Relaxed structures from a DFT study of a vacancy of C next to interstitial H in SiC (F-43m); 3C polytype

They can include metastable forms, forms that only their symmetry keeps from distorting, and reference structures, such as a clean host or a free molecule. Many lattices were held, and may come from another functional. Learned potentials proposed many of the starting structures, and made any amorphous part.

A supercell with the defect (107 C, 1 H and 108 Si atoms, net moment 1 μB), relaxed in HSE06:
216
Lattice="0 13.0701 0 -13.0701 0 0 0 0 13.0701" pbc="T T T"
Si -8.713 0 -0.001
Si -6.531 2.179 0.005
Si -4.335 4.356 0.024
Si -6.532 6.531 0.002
Si -4.363 8.717 -0.001
Si -6.537 10.893 0
Si -2.18 10.884 -0.001
Si -4.357 13.059 0.007
Si -2.052 2.08 0.125
C -11.973 1.047 1.063
C -3.277 1.047 1.114
C -7.625 1.091 1.089
C -9.811 3.265 1.083
C -5.439 3.266 1.096
H -1.103 4.185 1.102
C -7.625 5.442 1.089
C -11.953 5.494 1.084
C -3.303 5.499 1.096
C -9.79 7.636 1.088
C -5.462 7.639 1.091
C -1.09 7.634 1.09
C -11.977 9.8 1.088
C -7.626 9.807 1.089
C -3.273 9.801 1.091
C -9.798 11.974 1.086
C -5.452 11.974 1.093
C -1.09 11.966 1.089
Si -0.126 2.08 2.052
Si -6.536 0.001 2.179
Si -8.72 2.18 2.173
Si -4.351 2.172 2.18
Si -10.916 4.355 2.155
Si -6.535 4.355 2.18
Si -2.234 4.473 2.234
Si -8.718 6.531 2.177
Si -4.381 6.564 2.189
Si 0.001 6.554 2.18
Si -10.887 8.717 2.179
Si -6.548 8.717 2.181
Si -2.184 8.718 2.183
Si -8.713 10.894 2.178
Si -4.368 10.882 2.183
Si 0 10.884 2.18
Si -2.197 13.029 2.196
Si -10.894 13.059 2.171
C -12.079 3.262 3.171
C -1.115 1.047 3.276
C -9.816 1.091 3.256
C -5.445 1.089 3.27
C -7.628 3.266 3.265
C -3.269 3.276 3.269
C -9.817 5.436 3.259
C -5.452 5.45 3.271
C -1.096 5.499 3.303
C -11.978 7.633 3.271
C -7.632 7.621 3.269
C -3.278 7.639 3.278
C -9.801 9.805 3.269
C -5.459 9.801 3.274
C -1.091 9.801 3.273
C -11.982 11.976 3.267
C -7.629 11.986 3.269
C -3.283 11.955 3.282
Si -10.941 2.177 4.309
Si -2.18 2.172 4.35
Si -8.724 4.353 4.348
Si -0.025 4.356 4.335
Si -8.722 0.006 4.353
Si -6.537 2.179 4.356
Si -4.363 4.364 4.362
Si -10.896 6.531 4.353
Si -6.543 6.534 4.361
Si -2.189 6.564 4.381
Si -8.717 8.712 4.358
Si -4.368 8.719 4.367
Si 0 8.717 4.363
Si -10.892 10.893 4.357
Si -6.542 10.895 4.36
Si -2.184 10.881 4.368
Si -4.361 13.066 4.36
Si -0.007 13.059 4.356
C -11.994 1.09 5.434
C -7.629 1.092 5.443
C -3.271 1.089 5.444
C -9.831 3.263 5.418
C -5.448 3.268 5.447
C -1.097 3.266 5.439
C -11.99 5.436 5.433
C -7.631 5.44 5.445
C -9.805 7.62 5.444
C -11.98 9.805 5.448
C -7.628 9.803 5.448
C -9.805 11.985 5.444
C -3.272 5.45 5.451
C -5.452 7.622 5.452
C -1.091 7.639 5.461
C -3.274 9.801 5.458
C -5.452 11.982 5.451
C -1.094 11.974 5.451
Si -10.896 0.006 6.528
Si -6.538 0.004 6.537
Si -2.18 0.001 6.536
Si -8.725 2.179 6.524
Si -4.356 2.179 6.536
Si -0.006 2.179 6.53
Si -10.9 4.353 6.526
Si -6.537 4.356 6.537
Si -2.181 4.355 6.534
Si -8.715 6.532 6.533
Si -4.362 6.534 6.542
Si -0.003 6.531 6.532
Si -10.891 8.712 6.532
Si -6.539 8.713 6.538
Si -2.182 8.717 6.547
Si -8.715 10.895 6.534
Si -4.361 10.895 6.542
Si -0.001 10.893 6.537
C -9.805 1.092 7.62
C -5.444 1.092 7.628
C -1.09 1.091 7.624
C -11.984 3.266 7.622
C -7.624 3.265 7.624
C -3.266 3.266 7.627
C -9.804 5.44 7.618
C -5.445 5.44 7.631
C -1.09 5.442 7.624
C -11.98 7.621 7.618
C -7.625 7.621 7.624
C -3.27 7.621 7.631
C -9.801 9.802 7.621
C -5.448 9.803 7.628
C -1.09 9.807 7.625
C -11.98 11.985 7.62
C -7.625 11.984 7.624
C -3.269 11.986 7.628
Si -8.712 0.004 8.711
Si -4.354 0.006 8.721
Si 0.001 0 8.712
Si -10.893 2.179 8.712
Si -6.525 2.179 8.725
Si -2.174 2.18 8.719
Si -8.711 4.356 8.71
Si -4.349 4.353 8.724
Si 0.001 4.355 8.715
Si -10.888 6.534 8.707
Si -6.534 6.532 8.715
Si -2.177 6.531 8.718
Si -13.068 8.716 8.703
Si -8.711 8.713 8.71
Si -4.359 8.712 8.716
Si -10.889 10.895 8.707
Si -6.535 10.895 8.715
Si -2.179 10.893 8.712
C -11.978 1.088 9.803
C -7.621 1.092 9.805
C -3.256 1.091 9.816
C -9.799 3.268 9.799
C -5.419 3.263 9.831
C -1.083 3.265 9.811
C -11.978 5.45 9.797
C -7.619 5.44 9.804
C -3.26 5.436 9.816
C -9.798 7.622 9.797
C -5.444 7.62 9.805
C -1.089 7.636 9.789
C -11.976 9.8 9.791
C -7.622 9.802 9.801
C -3.27 9.805 9.8
C -9.798 11.982 9.797
C -5.445 11.985 9.804
C -1.086 11.974 9.798
Si -6.529 0.006 10.895
Si -13.068 2.172 10.897
Si -8.713 2.179 10.892
Si -4.309 2.177 10.941
Si -10.885 4.363 10.885
Si -6.526 4.353 10.9
Si -2.156 4.355 10.915
Si -8.707 6.534 10.888
Si -4.353 6.531 10.896
Si -13.061 6.561 10.872
Si -10.883 8.718 10.882
Si -6.533 8.712 10.891
Si -2.18 8.717 10.886
Si -13.066 10.881 10.881
Si -8.708 10.895 10.888
Si -4.358 10.893 10.892
Si -10.888 13.065 10.888
Si -2.172 13.059 10.893
C -1.064 1.046 11.972
C -9.804 1.088 11.977
C -5.434 1.09 11.993
C -11.975 3.274 11.974
C -7.622 3.266 11.983
C -9.798 5.45 11.978
C -5.433 5.436 11.989
C -1.085 5.495 11.952
C -11.972 7.637 11.972
C -7.619 7.621 11.979
C -3.272 7.633 11.978
C -9.791 9.8 11.975
C -5.449 9.805 11.979
C -1.089 9.8 11.976
C -11.966 11.954 11.966
C -7.621 11.985 11.979
C -3.267 11.976 11.982
C -3.171 3.262 12.079
Si -13.017 4.458 13.015
Si -10.898 2.172 13.067
Si -8.715 4.355 13.068
Si -10.873 6.561 13.061
Si -2.181 6.555 13.069
Si -13.067 8.716 13.066
Si -8.704 8.716 13.068
Si -10.882 10.881 13.066
Si -13.052 13.028 13.051
